Relaxed surfaces of PNi6Fe2 (Cmmm)

Miller indices refer to the conventional cell with roughly a = 3.5 Å, b = 15.6 Å, c = 3.5 Å. A slab's termination, or an adsorbate's site, needn't be the most stable one. Unless it was free, the lattice is the bulk crystal's, which may come from another functional.

A (010) slab (8 Fe, 24 Ni and 4 P atoms), relaxed in RPBE:
36
Lattice="5.1193 0 0 -0.012 5.1193 0 0 0 30.3721" pbc="T T F"
P 3.836 1.28 7.264
Ni 0.021 2.587 8.47
Ni 2.534 2.58 8.468
Ni 0.008 5.099 8.468
Ni 2.521 5.092 8.47
Fe 1.277 1.28 10.173
Fe 3.831 3.839 10.173
Ni 3.836 1.28 10.253
Ni 1.271 3.839 10.254
Fe 2.56 0 12.042
Fe -0.006 2.56 12.042
Ni 2.553 2.561 12.006
Ni -0.011 5.118 12.006
Ni 1.277 1.28 13.84
Ni 3.836 1.28 13.842
Ni 1.271 3.839 13.843
Ni 3.831 3.839 13.84
P 0 0 15.186
P 2.554 2.56 15.186
Ni 1.277 1.28 16.532
Ni 3.836 1.28 16.529
Ni 1.271 3.839 16.53
Ni 3.831 3.839 16.532
Fe 2.56 0 18.33
Fe -0.006 2.56 18.33
Ni 5.118 0.001 18.367
Ni 2.555 2.559 18.367
Ni 3.836 1.28 20.118
Ni 1.271 3.839 20.12
Fe 1.277 1.28 20.199
Fe 3.831 3.839 20.199
Ni 2.587 0.027 21.902
Ni 5.099 0.02 21.904
Ni 2.574 2.54 21.904
Ni 5.086 2.533 21.902
P 1.271 3.839 23.108

A (010) slab with N added as an adsorbate (8 Fe, 1 N, 24 Ni and 4 P atoms, net moment 1.4 μB), relaxed in RPBE with the first 27 atoms held:
37
Lattice="5.1193 0 0 -0.012 5.1193 0 0 0 30.3721" pbc="T T F"
P 3.836 1.28 6.014
Ni 0.021 2.587 7.22
Ni 2.534 2.58 7.218
Ni 0.008 5.099 7.218
Ni 2.521 5.092 7.22
Fe 1.277 1.28 8.923
Fe 3.831 3.839 8.923
Ni 3.836 1.28 9.003
Ni 1.271 3.839 9.004
Fe 2.56 0 10.792
Fe -0.006 2.56 10.792
Ni 2.553 2.561 10.756
Ni -0.011 5.118 10.756
Ni 1.277 1.28 12.59
Ni 3.836 1.28 12.592
Ni 1.271 3.839 12.593
Ni 3.831 3.839 12.59
P 0 0 13.936
P 2.554 2.56 13.936
Ni 1.277 1.28 15.282
Ni 3.836 1.28 15.279
Ni 1.271 3.839 15.28
Ni 3.831 3.839 15.282
Fe 2.56 0 17.08
Ni 5.118 0.001 17.117
Fe -0.006 2.56 17.08
Ni 2.555 2.559 17.117
Fe 1.277 1.28 18.868
Ni 3.836 1.28 18.897
Ni 1.271 3.839 18.865
Fe 3.831 3.84 18.868
Ni 0.015 2.58 20.729
Ni 2.534 2.58 20.732
Ni 0.008 5.099 20.732
Ni 2.527 5.099 20.729
N 3.836 1.28 20.893
P 1.271 3.839 22.04

A (010) slab with O added as an adsorbate (8 Fe, 24 Ni, 1 O and 4 P atoms, net moment 0.2 μB), relaxed in RPBE with the first 27 atoms held:
37
Lattice="5.1193 0 0 -0.012 5.1193 0 0 0 30.3721" pbc="T T F"
P 3.836 1.28 6.014
Ni 0.021 2.587 7.22
Ni 2.534 2.58 7.218
Ni 0.008 5.099 7.218
Ni 2.521 5.092 7.22
Fe 1.277 1.28 8.923
Fe 3.831 3.839 8.923
Ni 3.836 1.28 9.003
Ni 1.271 3.839 9.004
Fe 2.56 0 10.792
Fe -0.006 2.56 10.792
Ni 2.553 2.561 10.756
Ni -0.011 5.118 10.756
Ni 1.277 1.28 12.59
Ni 3.836 1.28 12.592
Ni 1.271 3.839 12.593
Ni 3.831 3.839 12.59
P 0 0 13.936
P 2.554 2.56 13.936
Ni 1.277 1.28 15.282
Ni 3.836 1.28 15.279
Ni 1.271 3.839 15.28
Ni 3.831 3.839 15.282
Fe 2.56 0 17.08
Ni 5.118 0.001 17.117
Fe -0.006 2.56 17.08
Ni 2.555 2.559 17.117
Fe 1.277 1.28 18.943
Ni 3.835 1.28 18.88
Ni 1.271 3.84 18.862
Fe 3.83 3.84 18.944
Ni 2.568 0.01 20.637
Ni 5.11 0.008 20.649
Ni 5.103 2.55 20.636
Ni 2.561 2.552 20.65
P 1.269 3.84 21.938
O 1.263 3.84 23.44
